Relaxed surfaces of NdCaNi2 (R3m)

Miller indices refer to the conventional cell with roughly a = 4.0 Å, c = 43.0 Å. A slab's termination, or an adsorbate's site, needn't be the most stable one. Unless it was free, the lattice is the bulk crystal's, which may come from another functional.

A (0001) slab (2 Ca, 2 Nd and 4 Ni atoms), relaxed in r2SCAN with the first 4 atoms held:
8
Lattice="3.9904 0 0 -1.9952 3.4558 0 0 0 26.5424" pbc="T T F"
Nd 0 0 11.592
Ni 1.995 1.152 13.662
Ni 0 2.304 13.661
Nd 0 0 15.449
Ca 0 0 7.81
Ni 1.995 1.152 9.608
Ni 0 2.304 9.608
Ca 1.995 1.152 18.629

A (11-20) slab (12 Ca, 12 Nd and 24 Ni atoms, net moment 1.8 μB), relaxed in r2SCAN:
48
Lattice="6.9116 0 0 2.3039 14.3918 0 0 0 25.496" pbc="T T F"
Ni 2.316 1.936 7.784
Ni 4.647 1.966 7.769
Nd 6.959 3.614 7.783
Nd 2.306 14.368 7.796
Ca 4.597 7.118 7.917
Ca 2.277 10.629 7.855
Ni 4.597 12.538 7.866
Ni 6.897 12.556 7.871
Nd 3.482 3.749 9.638
Nd 3.46 0.004 9.696
Ca 5.735 10.577 9.697
Ni 1.173 1.994 9.78
Ni 5.771 1.996 9.775
Ca 8.039 7.096 9.771
Ni 8.066 12.441 9.788
Ni 3.432 12.456 9.786
Nd 6.934 3.828 11.746
Ca 4.566 7.158 11.716
Ni 2.33 2.06 11.762
Ni 4.615 2.071 11.757
Ca 2.283 10.529 11.758
Ni 4.599 12.424 11.761
Ni 6.897 12.43 11.763
Nd 2.305 14.388 11.769
Ni 1.159 2.071 13.739
Ni 5.785 2.06 13.734
Nd 3.478 3.828 13.75
Ca 5.738 10.529 13.738
Ni 3.441 12.43 13.732
Ni 8.055 12.424 13.735
Nd 5.761 14.388 13.726
Ca 8.022 7.158 13.78
Ni 2.315 1.996 15.721
Ni 4.629 1.994 15.716
Ca 4.584 7.096 15.725
Ni 4.61 12.441 15.708
Ni 6.888 12.456 15.71
Nd 0.004 0.004 15.8
Ca 2.279 10.577 15.799
Nd 6.938 3.749 15.858
Ca 1.141 7.118 17.579
Ca 5.732 10.629 17.641
Ni 8.053 12.538 17.63
Ni 3.442 12.556 17.625
Ni 5.772 1.936 17.712
Ni 1.191 1.966 17.727
Nd 3.503 3.614 17.713
Nd 5.762 14.368 17.7

A (01-18) slab (8 Ca, 8 Nd and 16 Ni atoms, net moment 0.6 μB), relaxed in r2SCAN with the first 16 atoms held:
32
Lattice="3.9904 0 0 0 17.0894 0 0 0 25.9752" pbc="T T F"
Ni 1.995 7.002 10.676
Nd 0 9.129 10.67
Ni 0 1.755 11.42
Nd 1.995 4.018 11.501
Ca 1.995 12.557 11.498
Ni 0 6.382 11.647
Ca 0 16.016 12.344
Ni 1.995 1.141 12.395
Ni 0 5.138 13.586
Nd 1.995 7.265 13.581
Ni 1.995 16.981 14.33
Nd 0 2.154 14.411
Ca 0 10.694 14.408
Ni 1.995 4.518 14.557
Ca 1.995 14.152 15.255
Ni 0 16.367 15.305
Nd 1.995 10.87 7.838
Ni 0 9.001 7.901
Nd 0 5.943 8.653
Ca 0 14.304 8.736
Ni 1.995 3.832 8.752
Ni 1.995 8.244 8.754
Ca 1.995 0.891 9.415
Ni 0 3.094 9.563
Ni 1.995 3.16 16.405
Nd 0 5.259 16.503
Ni 0 2.409 17.202
Ca 1.995 8.885 17.172
Ni 0 15.102 17.181
Nd 1.995 0.251 17.298
Ni 1.995 14.516 18.017
Ca 0 12.424 18.122

A (1 0 -1 10) slab (8 Ca, 8 Nd and 16 Ni atoms, net moment 0.2 μB), relaxed in r2SCAN with the first 16 atoms held:
32
Lattice="3.9904 0 0 0 18.4341 0 0 0 24.7" pbc="T T F"
Ni 1.995 4.65 10.458
Ni 0 9.946 10.646
Ca 0 2.46 10.736
Nd 1.995 7.612 11.039
Ca 0 16.824 11.042
Nd 0 12.782 11.327
Ni 0 5.377 11.352
Ni 1.995 10.667 11.544
Ni 0 6.81 13.156
Ni 1.995 12.106 13.344
Ca 1.995 4.62 13.434
Ca 1.995 0.549 13.74
Nd 0 9.771 13.737
Ni 1.995 7.536 14.05
Nd 1.995 14.941 14.025
Ni 0 12.827 14.242
Ni 0 2.504 7.965
Ca 1.995 0.4 8.094
Ni 1.995 7.568 8.24
Nd 0 5.408 8.371
Ca 1.995 14.682 8.491
Ni 1.995 3.202 8.711
Nd 1.995 10.466 8.653
Ni 0 8.414 8.936
Ni 1.995 9.059 15.765
Ni 0 14.29 16.015
Ca 0 6.895 16.122
Ca 0 2.667 16.301
Nd 1.995 12.005 16.368
Ni 0 9.885 16.489
Nd 0 17.024 16.67
Ni 1.995 15.168 16.779

A (0001) slab (2 Ca, 2 Nd and 4 Ni atoms, net moment 0.4 μB), relaxed in r2SCAN with the first 4 atoms held:
8
Lattice="3.9904 0 0 -1.9952 3.4558 0 0 0 26.5785" pbc="T T F"
Ca 1.995 1.152 11.129
Ni 0 0 13.013
Ni 0 2.304 13.021
Nd 1.995 1.152 14.962
Ca 0 0 7.858
Ni 0 0 17.067
Ni 0 2.304 17.066
Nd 1.995 1.152 18.749

A (11-26) slab (12 Ca, 12 Nd and 24 Ni atoms, net moment 1.8 μB), relaxed in r2SCAN with the first 18 atoms held:
48
Lattice="6.9116 0 0 2.3039 14.9348 0 0 0 27.1877" pbc="T T F"
Ca 2.304 6.946 11.605
Nd 5.76 14.888 11.737
Ni 4.608 8.761 12.109
Ni 6.912 8.769 12.111
Ca 1.152 3.166 12.628
Nd 2.304 10.639 12.629
Ni 4.608 12.632 13.182
Ni 6.912 12.633 13.182
Ca 5.76 6.413 13.528
Nd 2.304 14.355 13.66
Ni 3.456 8.236 14.034
Ni 8.063 8.228 14.031
Ca 4.608 2.633 14.55
Nd 5.76 10.106 14.552
Ni 3.456 12.1 15.105
Ni 8.063 12.099 15.105
Ca 2.304 5.88 15.451
Nd 5.76 13.822 15.582
Ca 2.307 8.153 7.884
Ni 4.618 9.938 8.398
Ni 6.912 9.939 8.397
Nd 2.31 11.749 8.842
Ca 1.248 4.246 8.976
Ni 4.626 13.688 9.387
Ni 6.935 13.716 9.39
Ca 5.769 7.554 9.652
Nd 6.947 0.352 9.81
Ni 3.451 9.333 10.213
Ni 8.078 9.329 10.214
Ca 4.692 3.654 10.729
Nd 5.766 11.245 10.651
Ni 3.464 13.142 11.275
Ni 8.066 13.139 11.28
Ni 4.621 7.692 15.932
Ni 6.897 7.699 15.934
Ca 1.086 2.098 16.426
Nd 2.307 9.549 16.537
Ni 4.61 11.504 16.988
Ni 6.926 11.492 16.994
Ca 5.728 5.391 17.337
Nd 2.314 13.147 17.582
Ni 1.154 7.258 17.791
Ni 3.446 7.287 17.798
Ca 4.535 1.421 18.21
Nd 5.772 9 18.358
Ni 3.499 10.921 18.908
Ni 8.083 10.913 18.9
Nd 5.809 12.468 19.327

A (1 1 -2 12) slab (12 Ca, 12 Nd and 24 Ni atoms, net moment 2.6 μB), relaxed in r2SCAN with the first 20 atoms held:
48
Lattice="6.9116 0 0 2.3039 16.4565 0 0 0 27.9733" pbc="T T F"
Ni 4.608 1.177 12.163
Ni 6.912 1.185 12.167
Ni 1.152 5.658 12.366
Ni 3.456 5.66 12.367
Ca 8.063 15.019 12.995
Nd 2.304 2.882 13.108
Ca 6.912 11.105 13.105
Nd 5.76 7.222 13.234
Ni 1.152 0.21 13.908
Ni 3.456 0.217 13.912
Ni 4.608 4.691 14.111
Ni 6.912 4.692 14.112
Ca 4.608 14.052 14.739
Nd 5.76 1.914 14.853
Ca 3.456 10.137 14.85
Nd 2.304 6.255 14.979
Ni 2.304 15.706 15.657
Ni 6.912 15.699 15.653
Ni 1.152 3.723 15.856
Ni 3.456 3.724 15.857
Ca 2.313 1.757 7.881
Ni 4.621 3.253 8.836
Ni 6.917 3.261 8.837
Ca 5.78 0.689 9.491
Nd 2.316 4.892 9.685
Ni 1.166 2.186 10.444
Ni 3.455 2.177 10.438
Ni 4.619 6.614 10.653
Ni 6.928 6.63 10.653
Nd 5.765 3.951 11.345
Ca 4.607 16.032 11.266
Nd 2.333 8.079 11.463
Ca 3.475 12.043 11.523
Ca 8.06 13.134 16.494
Nd 2.309 0.908 16.649
Ca 6.831 9.166 16.552
Nd 5.756 5.271 16.725
Ni 3.469 14.841 17.358
Ni 5.753 14.864 17.372
Ni 4.613 2.69 17.547
Ni 6.934 2.684 17.554
Ca 3.329 8.141 18.221
Nd 8.082 16.393 18.297
Nd 2.329 4.155 18.528
Ni 1.178 1.66 19.268
Ni 3.504 1.67 19.275
Ca 6.763 6.958 19.831
Nd 5.818 3.055 20.058

A (11-23) slab (12 Ca, 12 Nd and 24 Ni atoms, net moment 1.7 μB), relaxed in r2SCAN with the first 18 atoms held:
48
Lattice="6.9116 0 0 -1.1519 14.5294 0 0 0 26.9151" pbc="T T F"
Ca 4.608 5.994 11.25
Ca 2.304 9.331 11.713
Ni 0 11.206 11.972
Ni 4.608 11.197 11.971
Nd 2.304 13.128 12.239
Ni 1.152 0.648 12.523
Ni 5.76 0.647 12.523
Nd 3.456 2.418 12.768
Ca 1.152 5.72 13.226
Ca 5.76 9.057 13.689
Ni 1.152 10.923 13.948
Ni 3.456 10.932 13.949
Nd 5.76 12.854 14.215
Ni 2.304 0.373 14.499
Ni 4.608 0.374 14.499
Nd 0 2.144 14.745
Ca 4.608 5.446 15.202
Ca 2.304 8.783 15.665
Ca 2.316 10.016 7.868
Ni 0.005 11.87 8.131
Ni 4.622 11.876 8.133
Nd 2.311 13.695 8.308
Ni 1.198 1.129 8.567
Ni 5.777 1.089 8.577
Nd 3.503 2.757 8.808
Ca 1.173 6.24 9.383
Ca 5.77 9.674 9.689
Ni 1.169 11.496 10.015
Ni 3.454 11.497 10.013
Nd 5.769 13.439 10.207
Ni 2.311 0.878 10.558
Ni 4.623 0.884 10.553
Nd 0.024 2.628 10.674
Ni -0.013 10.664 15.906
Ni 4.623 10.654 15.902
Nd 2.31 12.578 16.264
Ni 1.161 0.042 16.452
Ni 5.762 0.041 16.451
Nd 3.463 1.767 16.811
Ca 1.126 5.097 17.121
Ca 5.747 8.567 17.603
Ni 1.159 10.483 17.803
Ni 3.45 10.497 17.803
Nd 5.765 12.298 18.133
Ni 1.162 14.254 18.416
Ni 3.489 14.288 18.436
Nd 0.034 1.386 18.637
Ca 4.626 4.772 18.914

A (11-29) slab (12 Ca, 12 Nd and 24 Ni atoms, net moment 2.3 μB), relaxed in r2SCAN with the first 21 atoms held:
48
Lattice="6.9116 0 0 -1.1519 15.5869 0 0 0 27.6838" pbc="T T F"
Ni 1.152 9.805 11.868
Ni 3.456 9.806 11.869
Ca 0 15.3 11.993
Ni 0 5.337 12.171
Ni 4.608 5.329 12.168
Nd 5.76 11.456 12.555
Nd 2.304 7.129 12.916
Ca 5.76 2.824 13.287
Ni 0 9.04 13.711
Ni 4.608 9.039 13.71
Ca 3.456 14.534 13.835
Ni 1.152 4.563 14.01
Ni 3.456 4.571 14.013
Nd 2.304 10.69 14.397
Nd 5.76 6.363 14.758
Ca 2.304 2.058 15.129
Ni 1.152 8.272 15.553
Ni 3.456 8.274 15.553
Ca 0 13.768 15.677
Ni 0 3.805 15.855
Ni 4.608 3.797 15.852
Ca 2.346 5.338 7.891
Ni 0.009 6.978 8.62
Ni 4.627 6.998 8.627
Nd 2.311 8.722 9.289
Ca 5.759 4.496 9.592
Ni 0.015 10.59 10.061
Ni 4.619 10.563 10.059
Ca 4.618 0.523 10.302
Ni 1.167 6.131 10.35
Ni 3.455 6.148 10.354
Nd 2.334 12.107 10.694
Nd 5.768 7.992 11.034
Ca 2.304 3.613 11.451
Nd 5.769 9.886 16.24
Nd 2.31 5.568 16.663
Ca 5.756 1.345 16.986
Ni 4.612 7.434 17.348
Ni 0.024 7.43 17.361
Ca 3.395 12.948 17.396
Ni 1.164 3.137 17.644
Ni 3.45 3.157 17.655
Nd 2.328 9.013 18.156
Nd 5.776 4.793 18.404
Ca -0.149 12.005 19.131
Ni 1.181 6.619 19.181
Ni 3.506 6.632 19.187
Nd 5.817 8.106 19.798

A (12-38) slab (18 Ca, 18 Nd and 36 Ni atoms, net moment 1.7 μB), relaxed in r2SCAN with the first 24 atoms held:
72
Lattice="10.5576 0 0 3.0165 14.8073 0 0 0 26.4283" pbc="T T F"
Nd 1.508 1.259 11.569
Ni 6.787 14.226 11.571
Ca 9.803 4.601 11.929
Ni 3.016 10.014 11.896
Nd 11.312 12.011 11.931
Ni 9.049 14.125 11.995
Ca 7.541 7.979 12.299
Ni 5.279 9.92 12.321
Nd 8.295 0.952 12.838
Ni 3.016 13.918 12.841
Ca 6.033 4.294 13.199
Ni 9.803 9.707 13.165
Nd 7.541 11.703 13.2
Ni 5.279 13.817 13.264
Ca 3.771 7.671 13.568
Ni 12.066 9.613 13.59
Nd 4.525 0.645 14.108
Ni 9.803 13.611 14.11
Ni 6.033 9.399 14.435
Ca 2.262 3.987 14.468
Nd 3.771 11.396 14.47
Ni 12.066 13.51 14.534
Ca 10.558 7.364 14.838
Ni 8.295 9.305 14.86
Nd 2.294 1.664 7.641
Ni 4.461 0.056 7.778
Ni 5.489 13.275 8.001
Ni 6.775 0.093 8.19
Nd 12.139 12.894 8.227
Ca 10.697 5.321 8.36
Ca 8.307 9.057 8.55
Ni 6.023 11.082 8.582
Nd 9.07 1.661 8.944
Ni 3.747 14.693 8.906
Nd 8.275 12.655 9.381
Ca 6.869 5.241 9.458
Ni 10.55 10.791 9.457
Ni 3.01 0.008 9.571
Ca 4.466 8.765 9.641
Ni 2.219 10.702 9.876
Nd 5.333 1.503 10.15
Ni 10.569 14.455 10.296
Ni 6.766 10.33 10.601
Nd 4.537 12.343 10.647
Ca 3.08 4.836 10.693
Ni 12.841 14.414 10.72
Ca 11.307 8.329 10.99
Ni 9.031 10.244 11.073
Nd 0.759 0.254 15.417
Ni 6.022 13.262 15.362
Ca 9.007 3.652 15.675
Ni 2.246 9.086 15.679
Ni 8.292 13.199 15.745
Nd 10.543 11.094 15.754
Ca 6.782 7.062 16.144
Ni 4.486 9.028 16.092
Ni 12.816 12.862 16.636
Nd 10.565 14.65 16.786
Ca 5.209 3.286 16.937
Ni 9.074 8.783 16.95
Nd 6.795 10.715 17.037
Ni 4.516 12.71 17.015
Ni 11.308 8.774 17.345
Ca 2.978 6.803 17.356
Ni 8.962 12.589 17.831
Nd 6.732 14.268 17.867
Ca 1.413 3.071 18.049
Ni 5.255 8.534 18.117
Ni 11.213 12.229 18.148
Nd 2.977 10.45 18.187
Ca 9.778 6.617 18.531
Ni 7.489 8.411 18.496

A (12-35) slab (16 Ca, 16 Nd and 32 Ni atoms, net moment 2.9 μB), relaxed in r2SCAN with the first 26 atoms held:
64
Lattice="10.5576 0 0 -0.7541 14.5555 0 0 0 25.7308" pbc="T T F"
Nd 3.016 3.391 10.92
Ni 6.787 12.084 10.914
Ca 0.754 6.752 10.988
Ni 5.279 1.557 11.083
Ca 9.049 10.148 11.061
Ni 7.541 1.494 11.513
Nd 9.049 13.938 11.634
Ni 0.754 11.945 11.773
Nd 9.803 3.195 12.211
Ni 3.016 11.889 12.205
Ca 7.541 6.556 12.279
Ni 1.508 1.362 12.374
Ca 5.279 9.953 12.353
Ni 3.771 1.298 12.805
Nd 5.279 13.742 12.926
Ni 7.541 11.75 13.065
Nd 6.033 3 13.503
Ni 9.803 11.693 13.497
Ca 3.771 6.361 13.571
Ca 1.508 9.758 13.644
Ni 8.295 1.166 13.666
Ni 0 1.103 14.096
Nd 1.508 13.547 14.217
Ni 3.771 11.555 14.356
Nd 2.262 2.805 14.794
Ni 6.033 11.498 14.788
Nd -0.648 14.505 7.939
Ni 1.543 12.808 8.085
Ni 3.787 12.63 8.448
Ni 2.212 1.892 8.538
Nd 0.049 3.599 8.502
Ca 6.054 10.688 8.522
Ca 8.332 7.089 8.658
Ni 4.476 1.895 8.975
Nd 5.988 14.361 9.087
Ni 8.293 12.516 9.27
Nd 6.779 3.464 9.579
Ni 8.981 1.707 9.668
Ca 4.545 6.963 9.741
Ca 2.249 10.448 9.653
Ni -0.026 12.343 9.659
Ni 0.717 1.64 10.261
Nd 2.286 14.179 10.323
Ni 4.541 12.149 10.501
Ni 4.507 0.941 14.923
Ca -0.051 6.181 14.862
Ca 8.285 9.709 15.142
Nd 8.311 13.391 15.235
Ni 6.784 0.866 15.395
Ni 0.011 11.431 15.672
Ni 2.254 11.298 15.983
Ca 6.735 5.843 16.08
Ca 4.563 9.477 16.241
Ni 0.726 0.595 16.275
Nd 9.109 2.26 16.304
Ni 2.989 0.719 16.621
Nd 4.315 13.132 16.79
Ni 6.841 11.822 16.923
Ca 2.977 5.84 17.217
Nd 5.274 2.138 17.276
Ni 6.786 14.457 17.348
Ni 9.088 11.801 17.363
Ca 0.738 9.564 17.528
Ni 9.026 14.093 17.748
